Relaxed point defects in BaSiO3 (R-3m)

Each is one defect in a periodic cell, named by the atoms that it adds and removes. Nearby atoms may have rearranged, and its site needn't be the most stable one. Unless it was free, the lattice is the bulk crystal's, which may come from another functional.

One interstitial P atom (Ba18O54PSi18, charge -1), loosely relaxed in r2SCAN:
91
Lattice="-2.7759 -8.0134 6.6555 -8.3278 1.6027 6.6555 -8.3278 -1.6027 -6.6555" pbc="T T T"
O -9.867 -2.626 -4.603
Ba -8.282 -1.6 -2.412
O -10.991 -1.864 -2.312
O -9.858 -3.924 -2.186
O -5.542 -1.868 -2.135
O -6.748 -3.874 -2.033
Si -11.006 -3.222 -1.035
Si -5.544 -3.179 -0.852
P -14.45 -2.343 -0.284
O -9.474 -2.391 -0.126
Ba -11.016 -0.038 -0.084
O -9.673 -7.184 0.011
O -11.029 -4.964 -0.031
Ba -8.292 -4.776 0.043
O -12.008 -2.484 0.007
O -2.784 -0.018 -0.043
Ba -13.788 -4.972 0.144
O -5.541 -4.796 0.083
O -6.867 -2.386 0.066
O -4.255 -2.411 0.072
Si -11.01 -6.44 0.932
Si -2.802 -1.688 0.874
Si -8.294 -1.636 0.898
Si -13.871 -0.975 1.113
O -9.525 -0.965 2.092
O -3.883 -0.966 2.083
O -11.041 -7.781 2.159
O -12.245 -5.775 2.169
O -15.492 -5.747 2.167
O -9.897 -5.725 2.203
O -6.714 -5.706 2.213
O -8.324 -2.986 2.152
O -2.763 -3.029 2.152
O -12.669 -0.906 2.238
O -7.171 -0.936 2.15
Ba -13.807 -8.04 2.339
Ba -11.155 -3.239 2.333
O -15.054 -0.831 2.272
Ba -8.306 -7.868 2.54
Ba -16.616 -3.266 2.506
Ba -5.554 -3.222 2.462
O -13.893 -3.106 2.503
Si -16.642 -6.421 3.347
Si -11.09 -6.419 3.339
Si -5.527 -6.408 3.342
Si -8.377 -1.626 3.282
Si -2.702 -1.65 3.251
Si -13.878 -1.734 3.445
Ba -5.426 0.029 3.865
Ba -11.154 0 4.215
Ba -13.837 -4.852 4.337
Ba -8.331 -4.8 4.286
Ba -2.768 -4.827 4.278
O -9.658 -2.368 4.411
O -3.875 -2.292 4.433
O -8.476 -0.299 4.426
O -15.45 -7.084 4.508
O -12.258 -7.125 4.48
O -9.909 -7.099 4.511
O -6.714 -7.091 4.496
O -4.363 -7.12 4.469
O -11.096 -5.083 4.512
O -5.521 -5.072 4.523
O -16.636 -5.046 4.514
O -7.306 -2.322 4.497
O -12.687 -2.28 4.614
Si -8.634 -1.721 5.634
Si -5.541 -6.456 5.732
Si -11.078 -6.431 5.741
Si -16.607 -6.302 5.756
O -10.045 -0.897 6.473
Ba -8.334 1.559 6.531
O -11.065 -7.999 6.648
Ba -8.315 -8.016 6.628
O -15.193 -5.474 6.627
O -8.475 -3.375 6.606
O -9.746 -5.666 6.689
O -6.926 -5.659 6.66
O -4.131 -5.724 6.662
O -12.469 -5.647 6.679
Ba -11.191 -3.28 6.709
O -7.718 -0.983 6.813
O -16.478 -7.572 6.915
Si -13.895 -4.795 7.606
Si -8.38 -4.815 7.59
O -13.897 -6.155 8.808
O -8.334 -6.152 8.778
O -12.691 -4.141 8.842
O -9.522 -4.153 8.875
Ba -11.133 -6.44 9.051
O -9.45 -5.504 11.199

One interstitial P atom (Ba18O54PSi18, charge +1), loosely relaxed in r2SCAN:
91
Lattice="-2.7759 -8.0134 6.6555 -8.3278 1.6027 6.6555 -8.3278 -1.6027 -6.6555" pbc="T T T"
O -9.984 -2.517 -4.524
Ba -8.345 -1.583 -2.433
O -9.881 -3.907 -2.206
O -6.749 -3.854 -2.246
O -5.55 -1.816 -2.214
O -11.084 -1.869 -2.147
Si -10.933 -3.308 -0.967
Si -5.548 -3.181 -0.878
O -9.598 -2.424 -0.058
O -9.757 -7.136 -0.019
O -11.013 -4.863 -0.029
Ba -8.274 -4.773 0.013
O -5.561 -4.735 0.006
O -6.922 -2.388 -0.03
O -4.245 -2.376 0.026
O -8.355 -0.011 -0.018
O -12.097 -2.631 0.106
P -14.613 -0.839 0.421
Si -11.064 -6.366 0.925
Si -8.333 -1.6 0.911
Si -2.866 -1.631 0.932
Si -13.114 -2.047 1.152
O -11.123 -7.754 2.124
O -15.529 -5.722 2.144
O -12.254 -5.695 2.137
O -8.297 -2.952 2.15
O -9.51 -0.945 2.138
O -7.153 -0.898 2.148
O -15.03 -0.798 2.073
O -9.904 -5.744 2.193
O -6.753 -5.69 2.153
O -2.829 -2.958 2.175
O -4.005 -0.92 2.189
O -13.767 -3.05 2.252
O -12.503 -1.023 2.278
Ba -13.912 -7.988 2.37
Ba -16.722 -3.222 2.384
Ba -5.576 -3.201 2.413
Ba -8.333 -7.89 2.49
Ba -10.885 -3.332 2.544
Si -11.132 -6.43 3.321
Si -5.591 -6.382 3.299
Si -8.315 -1.578 3.31
Si -2.806 -1.586 3.318
Si -13.849 -1.59 3.408
Ba -2.818 -4.811 4.248
Ba -5.582 -0.005 4.197
Ba -13.882 -4.815 4.263
Ba -8.338 -4.809 4.289
Ba -11.107 0.042 4.274
O -12.309 -7.09 4.467
O -9.961 -7.1 4.495
O -6.789 -7.051 4.467
O -4.45 -7.057 4.453
O -15.49 -7.046 4.492
O -11.118 -5.066 4.505
O -16.679 -4.995 4.472
O -5.616 -5.021 4.47
O -12.712 -2.262 4.547
O -9.542 -2.281 4.485
O -7.188 -2.29 4.464
O -3.918 -2.289 4.529
O -8.36 -0.243 4.479
Si -11.104 -6.403 5.724
Si -5.688 -6.356 5.702
Si -16.676 -6.235 5.707
Si -8.447 -1.639 5.699
Ba -3.196 -7.883 6.52
O -5.726 -7.972 6.643
Ba -13.811 -7.947 6.563
O -12.503 -5.608 6.646
O -7.014 -5.601 6.635
O -4.291 -5.562 6.635
O -15.196 -5.425 6.572
O -8.476 -3.369 6.596
Ba -5.631 -3.254 6.582
O -9.93 -0.784 6.598
Ba -8.378 -8.001 6.669
O -9.792 -5.666 6.689
Ba -11.159 -3.218 6.692
O -7.312 -1.122 6.776
O -16.426 -7.495 6.87
Si -13.911 -4.778 7.574
Si -8.408 -4.807 7.591
O -8.362 -6.17 8.832
O -13.932 -6.142 8.789
O -12.735 -4.112 8.799
O -9.557 -4.147 8.848
Ba -11.152 -6.404 9.047
Si -8.349 -4.811 9.987
O -9.495 -5.466 11.206

One interstitial P atom (Ba18O54PSi18, charge +3), loosely relaxed in r2SCAN:
91
Lattice="-2.7759 -8.0134 6.6555 -8.3278 1.6027 6.6555 -8.3278 -1.6027 -6.6555" pbc="T T T"
O -9.937 -2.571 -4.456
Ba -8.3 -1.611 -2.47
O -6.719 -3.875 -2.193
O -11.114 -1.946 -2.226
O -9.926 -3.926 -2.126
O -5.554 -1.843 -2.108
Si -11.109 -3.244 -0.923
Si -5.545 -3.201 -0.916
Ba -8.36 -4.827 -0.057
O -9.699 -7.216 -0.023
O -11.095 -4.785 0.013
O -5.584 -4.784 0.014
O -6.934 -2.436 0.02
O -12.496 -2.345 -0.004
O -9.701 -2.345 -0.01
O -13.843 -0.053 -0.038
O -8.362 -0.049 -0.034
O -4.214 -2.445 0.101
Si -13.949 -1.651 0.789
Si -8.259 -1.648 0.793
Si -11.11 -6.402 0.916
Si -2.791 -1.626 1.052
P -11.106 -0.006 1.864
O -11.081 -7.757 2.116
O -6.692 -5.945 2.123
O -15.485 -5.692 2.131
O -12.256 -5.716 2.13
O -9.892 -5.718 2.134
O -13.707 -2.811 2.139
O -8.482 -2.82 2.137
O -14.841 -0.854 2.129
O -7.357 -0.854 2.132
O -2.797 -3.013 2.209
O -3.978 -0.972 2.2
Ba -13.88 -8.009 2.313
Ba -8.369 -7.979 2.392
Ba -11.086 -3.258 2.418
Ba -16.651 -3.199 2.415
Ba -5.577 -3.228 2.428
O -12.362 -0.728 2.513
O -9.836 -0.723 2.493
Si -11.052 -6.385 3.28
Si -5.558 -6.464 3.366
Si -2.79 -1.68 3.367
Si -13.827 -1.572 3.375
Si -8.369 -1.58 3.378
Ba -13.869 -4.774 4.168
Ba -5.589 -0.005 4.186
Ba -8.319 -4.807 4.252
Ba -2.79 -4.83 4.255
O -15.56 -7.038 4.377
O -12.192 -7.047 4.378
O -5.557 -5.054 4.44
O -9.885 -7.079 4.476
O -6.733 -7.085 4.534
O -4.382 -7.086 4.535
O -16.682 -5.022 4.478
O -11.071 -5.031 4.479
O -12.703 -2.285 4.549
O -9.508 -2.292 4.53
O -7.153 -2.281 4.457
O -3.973 -2.329 4.532
O -8.324 -0.254 4.551
Ba -11.094 0.009 4.737
Si -16.705 -6.384 5.671
Si -11.049 -6.385 5.673
Si -5.556 -6.375 5.73
Si -8.338 -1.641 5.744
Ba -13.875 -7.993 5.826
Ba -2.786 -7.998 6.647
O -15.221 -5.621 6.616
O -12.561 -5.614 6.615
O -9.74 -5.617 6.636
O -6.929 -5.579 6.637
O -4.166 -5.58 6.638
O -8.309 -3.218 6.631
Ba -5.537 -3.213 6.628
Ba -8.323 -7.988 6.651
Ba -11.088 -3.22 6.662
O -6.943 -0.836 6.675
O -5.558 -7.973 6.76
O -9.674 -0.851 6.758
Si -13.893 -4.727 7.434
Si -8.304 -4.779 7.568
O -8.337 -6.134 8.768
O -12.76 -4.341 8.776
O -9.517 -4.094 8.783
Ba -11.06 -6.375 9.045
O -13.88 -6.557 9.139
Si -8.368 -4.764 9.932
O -9.54 -5.472 11.128

One interstitial P atom (Ba18O54PSi18, charge +5), loosely relaxed in r2SCAN:
91
Lattice="-2.7759 -8.0134 6.6555 -8.3278 1.6027 6.6555 -8.3278 -1.6027 -6.6555" pbc="T T T"
O -9.931 -2.552 -4.463
Si -11.11 -3.226 -3.277
Ba -8.338 -1.6 -2.461
O -6.784 -3.912 -2.161
O -11.108 -1.859 -2.186
O -5.558 -1.87 -2.181
O -9.929 -3.879 -2.121
Si -11.112 -3.239 -0.91
Si -5.531 -3.193 -0.915
Ba -11.105 -9.588 -0.007
O -9.696 -7.218 -0.007
O -11.099 -4.788 0.021
Ba -8.364 -4.829 -0.042
O -5.558 -4.763 -0.003
O -6.902 -2.425 0.003
O -12.504 -2.343 0.014
O -9.696 -2.343 0.01
O -13.838 -0.053 -0.01
O -8.369 -0.048 -0.004
O -4.192 -2.427 0.054
Si -13.984 -1.666 0.784
Si -8.226 -1.664 0.785
Si -11.112 -6.408 0.935
Si -2.781 -1.618 1.057
O -11.104 -7.771 2.134
O -6.682 -5.909 2.126
O -15.476 -5.706 2.135
O -12.279 -5.736 2.144
O -13.742 -2.822 2.138
O -8.453 -2.832 2.137
O -14.869 -0.87 2.131
O -7.334 -0.875 2.137
P -11.101 0 2.072
O -9.923 -5.734 2.163
O -2.792 -2.986 2.209
O -3.967 -0.947 2.191
O -12.358 -0.723 2.21
O -9.843 -0.724 2.196
Ba -13.883 -8.011 2.331
Ba -8.417 -7.953 2.409
Ba -11.096 -3.314 2.427
Ba -16.695 -3.23 2.411
Ba -5.522 -3.195 2.414
Si -11.109 -6.418 3.309
Si -5.552 -6.275 3.397
Si -13.993 -1.665 3.4
Si -8.213 -1.674 3.408
Ba -13.877 -4.815 4.18
Ba -5.55 0.013 4.201
Ba -8.354 -4.831 4.276
Ba -2.751 -4.802 4.279
O -15.484 -7.078 4.436
O -12.277 -7.094 4.438
O -9.941 -7.102 4.497
O -6.708 -7.065 4.463
O -4.396 -7.063 4.464
O -11.118 -5.065 4.497
O -16.643 -5.05 4.492
O -5.551 -4.975 4.475
O -12.729 -2.273 4.474
O -9.485 -2.286 4.466
O -7.093 -2.323 4.492
O -3.959 -2.277 4.533
O -8.322 -0.285 4.483
Ba -11.093 0.014 4.746
Si -16.688 -6.389 5.696
Si -11.075 -6.397 5.704
Si -5.549 -6.38 5.75
Si -8.346 -1.64 5.758
Ba -13.884 -8.006 6.054
O -15.21 -5.618 6.642
O -12.561 -5.621 6.644
O -9.739 -5.619 6.649
O -6.934 -5.598 6.624
O -4.165 -5.602 6.628
O -8.332 -3.208 6.631
Ba -5.537 -3.221 6.647
Ba -8.328 -7.972 6.651
O -5.553 -7.983 6.709
Ba -11.083 -3.236 6.664
O -9.696 -0.835 6.715
O -6.975 -0.831 6.661
Si -13.887 -4.69 7.43
Si -8.31 -4.789 7.584
O -13.877 -6.56 8.84
O -8.321 -6.147 8.788
O -12.757 -4.309 8.78
O -9.5 -4.111 8.806
Ba -11.01 -6.347 9.072
Si -8.321 -4.787 9.956
O -9.492 -5.487 11.146

One interstitial P atom (Ba18O54PSi18, charge -2, atomic moments summing to 0.7 μB), loosely relaxed in r2SCAN:
91
Lattice="-2.7759 -8.0134 6.6555 -8.3278 1.6027 6.6555 -8.3278 -1.6027 -6.6555" pbc="T T T"
O -9.867 -2.609 -4.628
Si -11.021 -3.21 -3.397
O -10.983 -1.817 -2.359
Ba -8.285 -1.586 -2.408
O -9.839 -3.889 -2.213
O -5.539 -1.854 -2.135
O -6.756 -3.849 -2.031
Si -10.984 -3.281 -0.985
Si -5.551 -3.164 -0.85
P -14.35 -2.518 -0.206
O -9.476 -2.38 -0.124
O -2.801 -0.22 -0.117
Ba -11.017 -0.049 -0.127
O -12.007 -7.154 -0.028
O -10.908 -4.801 -0.009
Ba -8.237 -4.75 0.034
O -12.01 -2.431 -0.028
O -9.476 -7.117 0.103
O -5.558 -4.803 0.072
O -6.872 -2.367 0.066
O -4.284 -2.438 0.096
Si -10.89 -6.405 0.939
Si -2.81 -1.72 0.869
Si -8.306 -1.625 0.911
Si -13.841 -1.024 1.093
O -8.316 -2.978 2.148
O -9.52 -0.96 2.098
O -3.892 -0.952 2.085
Ba -13.806 -8.029 2.222
O -10.986 -7.775 2.23
O -12.224 -5.756 2.183
O -15.522 -5.74 2.187
O -9.873 -5.699 2.222
O -6.723 -5.723 2.184
O -2.77 -3.008 2.155
O -12.659 -0.912 2.236
O -7.162 -0.929 2.168
Ba -11.172 -3.235 2.315
O -15.039 -0.838 2.251
Ba -8.31 -7.898 2.536
Ba -16.611 -3.264 2.469
Ba -5.555 -3.21 2.463
O -13.886 -3.107 2.547
Si -5.534 -6.395 3.284
Si -8.367 -1.628 3.303
Si -16.65 -6.415 3.362
Si -11.095 -6.415 3.352
Si -13.882 -1.724 3.45
Ba -5.401 0.041 3.944
Ba -11.139 -0.064 4.187
Ba -13.849 -4.862 4.314
Ba -8.352 -4.79 4.294
Ba -2.745 -4.803 4.283
O -9.652 -2.359 4.39
O -3.855 -2.285 4.443
O -8.459 -0.296 4.431
O -6.734 -7.15 4.468
O -4.357 -7.174 4.452
O -15.453 -7.082 4.505
O -12.264 -7.12 4.487
O -11.116 -5.068 4.514
O -5.526 -5.109 4.454
O -16.622 -5.03 4.513
O -7.303 -2.343 4.505
O -9.908 -7.067 4.554
O -12.691 -2.267 4.623
Si -5.547 -6.692 5.621
Si -8.645 -1.749 5.677
Si -11.113 -6.409 5.755
Si -16.573 -6.278 5.775
O -10.039 -0.941 6.482
O -15.165 -5.506 6.609
O -7.368 -5.521 6.629
O -8.606 -3.274 6.636
Ba -8.287 1.568 6.554
O -11.087 -8.002 6.66
Ba -8.359 -7.988 6.675
O -12.537 -5.639 6.659
Ba -5.502 -3.643 6.732
Ba -11.24 -3.27 6.693
O -9.929 -5.637 6.769
O -7.686 -0.953 6.787
O -16.483 -7.623 6.888
Si -13.886 -4.823 7.566
Si -8.506 -4.788 7.601
O -13.897 -6.162 8.806
O -12.687 -4.15 8.822
O -8.412 -6.142 8.85
O -9.562 -4.124 8.897
Ba -11.139 -6.455 9.071
O -9.46 -5.466 11.252

One interstitial P atom (Ba18O54PSi18, atomic moments summing to 0.7 μB), loosely relaxed in r2SCAN:
91
Lattice="-2.7759 -8.0134 6.6555 -8.3278 1.6027 6.6555 -8.3278 -1.6027 -6.6555" pbc="T T T"
O -9.888 -2.595 -4.564
Ba -8.31 -1.599 -2.389
O -11.035 -1.87 -2.262
O -9.877 -3.924 -2.181
O -6.753 -3.886 -2.065
O -5.546 -1.878 -2.138
Si -11.023 -3.27 -0.997
Si -5.543 -3.193 -0.858
P -14.156 -2.445 -0.169
O -9.534 -2.404 -0.089
Ba -11.029 -0.032 -0.098
O -9.694 -7.154 -0.008
O -11.044 -4.93 -0.037
Ba -8.293 -4.771 0.033
O -12.071 -2.51 0.043
O -4.212 -2.421 0.045
Ba -5.555 -0.021 -0.037
O -2.774 -0.042 -0.037
O -5.538 -4.794 0.06
O -6.881 -2.4 0.054
Si -11.009 -6.421 0.933
Si -2.789 -1.68 0.898
Si -8.311 -1.637 0.913
Si -13.859 -0.893 1.158
O -12.259 -5.768 2.149
O -9.519 -0.958 2.12
O -3.909 -0.956 2.102
O -7.169 -0.939 2.142
O -11.049 -7.769 2.153
O -15.497 -5.758 2.155
O -9.91 -5.71 2.197
O -6.714 -5.711 2.198
O -8.324 -2.984 2.163
O -2.772 -3.009 2.161
O -15.072 -0.793 2.259
O -12.654 -0.837 2.25
Ba -13.822 -8.05 2.366
Ba -11.145 -3.231 2.361
Ba -5.551 -3.234 2.446
O -13.904 -3.044 2.418
Ba -8.318 -7.83 2.545
Ba -16.648 -3.253 2.456
Si -16.652 -6.42 3.336
Si -11.107 -6.413 3.332
Si -5.531 -6.42 3.328
Si -8.357 -1.626 3.298
Si -2.73 -1.637 3.283
Si -13.888 -1.719 3.445
Ba -5.486 0.018 3.887
Ba -11.124 -0.014 4.249
Ba -13.855 -4.837 4.298
Ba -8.336 -4.803 4.28
Ba -2.773 -4.829 4.261
O -9.601 -2.344 4.441
O -15.472 -7.079 4.505
O -12.275 -7.114 4.474
O -9.927 -7.093 4.509
O -6.716 -7.116 4.491
O -4.367 -7.135 4.467
O -11.11 -5.074 4.503
O -5.532 -5.094 4.515
O -16.647 -5.03 4.485
O -7.245 -2.322 4.497
O -3.902 -2.302 4.453
O -8.397 -0.292 4.455
O -12.69 -2.294 4.58
Si -5.551 -6.496 5.716
Si -11.095 -6.422 5.731
Si -16.628 -6.271 5.73
Si -8.531 -1.724 5.663
O -11.089 -8.006 6.648
O -15.21 -5.489 6.617
O -8.441 -3.358 6.609
O -9.916 -0.874 6.55
Ba -8.359 1.566 6.562
O -9.753 -5.656 6.68
O -6.949 -5.702 6.655
O -4.142 -5.741 6.655
O -12.485 -5.637 6.662
Ba -11.166 -3.26 6.688
Ba -5.506 -3.522 6.753
O -7.491 -0.989 6.785
O -16.57 -7.576 6.865
Si -13.891 -4.801 7.593
Si -8.397 -4.829 7.588
O -13.9 -6.161 8.798
O -8.348 -6.161 8.783
O -12.694 -4.146 8.831
O -9.527 -4.151 8.855
Ba -11.144 -6.436 9.04
O -9.471 -5.491 11.192

One interstitial P atom (Ba18O54PSi18, charge +2, atomic moments summing to 0.7 μB), loosely relaxed in r2SCAN:
91
Lattice="-2.7759 -8.0134 6.6555 -8.3278 1.6027 6.6555 -8.3278 -1.6027 -6.6555" pbc="T T T"
O -9.969 -2.514 -4.531
Ba -8.333 -1.584 -2.425
O -9.869 -3.905 -2.206
O -6.738 -3.886 -2.232
O -5.556 -1.835 -2.226
O -11.065 -1.86 -2.148
Si -10.912 -3.299 -0.969
Si -5.543 -3.188 -0.852
O -9.774 -7.135 -0.038
O -11.014 -4.845 -0.023
Ba -8.271 -4.791 0.012
O -5.571 -4.766 0.006
O -9.578 -2.424 -0.048
O -6.9 -2.392 -0.015
O -4.223 -2.375 0.024
O -12.071 -2.601 0.104
P -14.74 -1.109 0.504
Si -11.054 -6.345 0.929
Si -8.323 -1.596 0.921
Si -2.843 -1.618 0.938
Si -13.051 -2.07 1.184
O -11.12 -7.748 2.114
O -15.52 -5.711 2.142
O -12.243 -5.688 2.135
O -6.765 -5.709 2.148
O -15.145 -0.871 2.05
O -9.504 -0.937 2.136
O -9.886 -5.745 2.186
O -8.275 -2.941 2.173
O -2.817 -2.949 2.173
O -7.145 -0.884 2.161
O -3.99 -0.909 2.188
O -13.723 -3.064 2.277
O -12.542 -0.991 2.281
Ba -13.902 -7.981 2.37
Ba -8.338 -7.945 2.424
Ba -16.74 -3.242 2.423
Ba -5.571 -3.194 2.425
Ba -10.85 -3.339 2.556
Si -11.118 -6.431 3.317
Si -5.602 -6.386 3.298
Si -8.309 -1.557 3.318
Si -2.795 -1.578 3.321
Si -13.826 -1.634 3.454
Ba -2.827 -4.795 4.231
Ba -5.549 0.021 4.166
Ba -13.885 -4.846 4.284
Ba -8.335 -4.796 4.287
Ba -11.11 0.046 4.274
O -15.524 -7.064 4.492
O -12.297 -7.096 4.463
O -9.945 -7.099 4.485
O -6.796 -7.052 4.47
O -4.454 -7.05 4.456
O -11.114 -5.067 4.502
O -16.692 -5.013 4.47
O -5.624 -5.016 4.467
O -9.547 -2.263 4.479
O -3.913 -2.273 4.532
O -7.19 -2.237 4.521
O -8.374 -0.218 4.494
O -12.692 -2.277 4.572
Si -11.093 -6.403 5.713
Si -5.685 -6.35 5.695
Si -16.729 -6.276 5.688
Si -8.494 -1.612 5.703
Ba -3.128 -7.81 6.502
O -11.12 -8.006 6.639
O -5.682 -7.965 6.642
Ba -13.832 -7.943 6.551
O -12.52 -5.608 6.642
O -7.019 -5.566 6.624
O -15.263 -5.533 6.619
O -4.3 -5.543 6.629
O -8.426 -3.227 6.633
Ba -5.606 -3.241 6.576
O -9.874 -0.78 6.606
Ba -8.372 -7.993 6.663
O -16.673 -7.68 6.748
O -9.762 -5.616 6.66
Ba -11.158 -3.221 6.7
O -7.284 -0.928 6.769
Si -13.917 -4.799 7.581
Si -8.392 -4.786 7.584
O -13.93 -6.156 8.796
O -8.357 -6.159 8.813
O -12.744 -4.118 8.802
O -9.549 -4.13 8.82
Ba -11.148 -6.396 9.03
Si -8.359 -4.809 9.969
O -9.542 -5.46 11.152

One interstitial P atom (Ba18O54PSi18, charge +4, atomic moments summing to 0.7 μB), relaxed in r2SCAN:
91
Lattice="-2.7759 -8.0134 6.6555 -8.3278 1.6027 6.6555 -8.3278 -1.6027 -6.6555" pbc="T T T"
O -9.934 -2.562 -4.462
Si -11.113 -3.251 -3.282
Ba -8.321 -1.61 -2.474
O -6.749 -3.893 -2.184
O -11.111 -1.9 -2.212
O -9.926 -3.902 -2.124
O -5.557 -1.857 -2.142
Si -11.111 -3.243 -0.919
Si -5.538 -3.2 -0.915
O -9.698 -7.216 -0.016
O -11.096 -4.786 0.017
Ba -8.362 -4.827 -0.05
O -5.572 -4.778 0.003
O -6.92 -2.429 0.008
O -12.492 -2.338 0.007
O -9.706 -2.337 0.003
O -13.833 -0.05 -0.022
O -8.373 -0.045 -0.017
O -4.206 -2.438 0.079
Si -13.962 -1.657 0.784
Si -8.245 -1.655 0.785
Si -11.112 -6.405 0.925
Si -2.785 -1.626 1.055
P -11.103 -0.013 1.954
O -11.092 -7.764 2.124
O -6.685 -5.931 2.123
O -15.479 -5.698 2.131
O -12.267 -5.727 2.136
O -13.724 -2.815 2.137
O -8.468 -2.823 2.135
O -14.851 -0.864 2.129
O -7.35 -0.866 2.133
O -9.91 -5.727 2.151
O -2.794 -2.999 2.212
O -3.972 -0.96 2.193
Ba -13.882 -8.011 2.314
Ba -8.388 -7.965 2.405
Ba -11.092 -3.287 2.427
Ba -16.67 -3.214 2.412
Ba -5.551 -3.215 2.42
O -12.357 -0.728 2.401
O -9.842 -0.725 2.387
Si -11.082 -6.403 3.296
Si -5.555 -6.367 3.382
Si -13.906 -1.618 3.388
Si -8.295 -1.627 3.393
Ba -13.878 -4.794 4.166
Ba -5.568 0.004 4.188
Ba -8.331 -4.818 4.261
Ba -2.774 -4.814 4.264
O -15.523 -7.058 4.4
O -12.235 -7.072 4.403
O -9.912 -7.092 4.488
O -6.722 -7.075 4.497
O -4.388 -7.075 4.497
O -16.664 -5.033 4.484
O -11.095 -5.046 4.488
O -5.554 -5.015 4.452
O -12.716 -2.281 4.515
O -9.497 -2.29 4.502
O -7.126 -2.301 4.469
O -3.967 -2.302 4.532
O -8.323 -0.269 4.52
Ba -11.096 0.016 4.736
Si -16.698 -6.382 5.681
Si -11.06 -6.388 5.687
Si -5.552 -6.38 5.739
Si -8.342 -1.64 5.751
Ba -13.882 -7.997 5.932
Ba -2.784 -7.993 6.65
O -15.214 -5.626 6.63
O -12.561 -5.625 6.628
O -9.739 -5.617 6.642
O -6.931 -5.587 6.628
O -4.165 -5.59 6.63
O -8.321 -3.211 6.63
Ba -5.536 -3.219 6.632
Ba -8.321 -7.977 6.654
O -5.555 -7.968 6.734
Ba -11.088 -3.23 6.668
O -9.686 -0.843 6.739
O -6.955 -0.832 6.666
Si -13.89 -4.712 7.43
Si -8.306 -4.784 7.575
O -8.328 -6.14 8.777
O -12.76 -4.328 8.776
O -9.507 -4.103 8.796
O -13.878 -6.569 9.013
Ba -11.036 -6.357 9.064
Si -8.342 -4.775 9.944
O -9.516 -5.478 11.138

One interstitial C atom (Ba18CO54Si18, charge +2), loosely relaxed in r2SCAN:
91
Lattice="-2.7759 -8.0134 6.6555 -8.3278 1.6027 6.6555 -8.3278 -1.6027 -6.6555" pbc="T T T"
O -9.925 -2.533 -4.508
Ba -8.377 -1.553 -2.385
O -9.917 -3.906 -2.196
O -6.76 -3.815 -2.247
O -11.142 -1.885 -2.157
O -5.562 -1.791 -2.137
Si -11.063 -3.308 -0.988
Si -5.55 -3.154 -0.916
O -9.717 -7.104 -0.002
O -11.106 -4.851 -0.039
Ba -8.315 -4.735 0.006
O -5.551 -4.734 -0.046
O -12.486 -2.635 -0.036
O -9.771 -2.422 -0.01
O -6.955 -2.379 -0.018
O -4.16 -2.396 -0.022
O -2.76 -0.051 -0.034
O -8.37 -0.015 -0.011
Si -13.896 -2.336 0.695
Si -11.072 -6.378 0.935
Si -8.345 -1.582 0.927
Si -2.782 -1.615 0.917
C -13.889 -0.628 1.194
O -12.306 -5.706 2.123
O -2.782 -2.962 2.131
O -8.342 -2.948 2.136
O -3.955 -0.918 2.144
O -12.791 -0.653 2.149
O -14.995 -0.636 2.145
O -11.092 -7.72 2.152
O -15.494 -5.745 2.165
O -9.954 -5.657 2.182
O -6.714 -5.679 2.161
O -13.899 -2.945 2.204
O -9.524 -0.922 2.158
O -7.162 -0.911 2.161
Ba -13.882 -8.013 2.381
Ba -16.726 -3.239 2.406
Ba -11.068 -3.214 2.404
Ba -5.56 -3.204 2.38
Ba -8.342 -7.752 2.535
Si -11.153 -6.371 3.324
Si -5.537 -6.405 3.306
Si -8.328 -1.61 3.308
Si -2.794 -1.611 3.298
Si -16.658 -6.416 3.356
Si -13.899 -1.512 3.377
Ba -2.788 -4.83 4.232
Ba -5.558 -0.001 4.16
Ba -13.889 -4.789 4.26
Ba -8.34 -4.805 4.282
Ba -11.08 0.019 4.255
O -3.95 -2.332 4.45
O -12.709 -2.216 4.412
O -12.32 -7.066 4.472
O -9.973 -7.057 4.511
O -6.714 -7.107 4.492
O -4.367 -7.12 4.457
O -5.547 -5.084 4.479
O -16.666 -4.996 4.475
O -11.139 -5.023 4.493
O -9.539 -2.313 4.465
O -7.18 -2.336 4.465
O -8.316 -0.289 4.511
O -15.499 -7.057 4.566
Si -5.544 -6.5 5.7
Si -11.127 -6.385 5.717
Si -16.663 -6.214 5.742
Si -8.404 -1.709 5.679
Ba -5.565 -3.496 6.505
Ba -13.87 -7.994 6.594
O -4.178 -5.697 6.639
O -12.517 -5.609 6.643
O -15.254 -5.48 6.627
O -8.368 -3.28 6.634
O -6.984 -1.043 6.633
O -9.692 -0.846 6.645
Ba -8.35 -8.008 6.669
O -6.971 -5.678 6.664
O -9.755 -5.627 6.683
Ba -11.136 -3.216 6.661
O -16.642 -7.634 6.93
Si -13.895 -4.793 7.581
Si -8.369 -4.829 7.615
O -13.91 -6.145 8.792
O -12.702 -4.12 8.79
O -9.52 -4.145 8.847
O -8.347 -6.179 8.866
Ba -11.129 -6.415 9.039
O -9.489 -5.463 11.235
Ba -11.119 -6.408 13.264
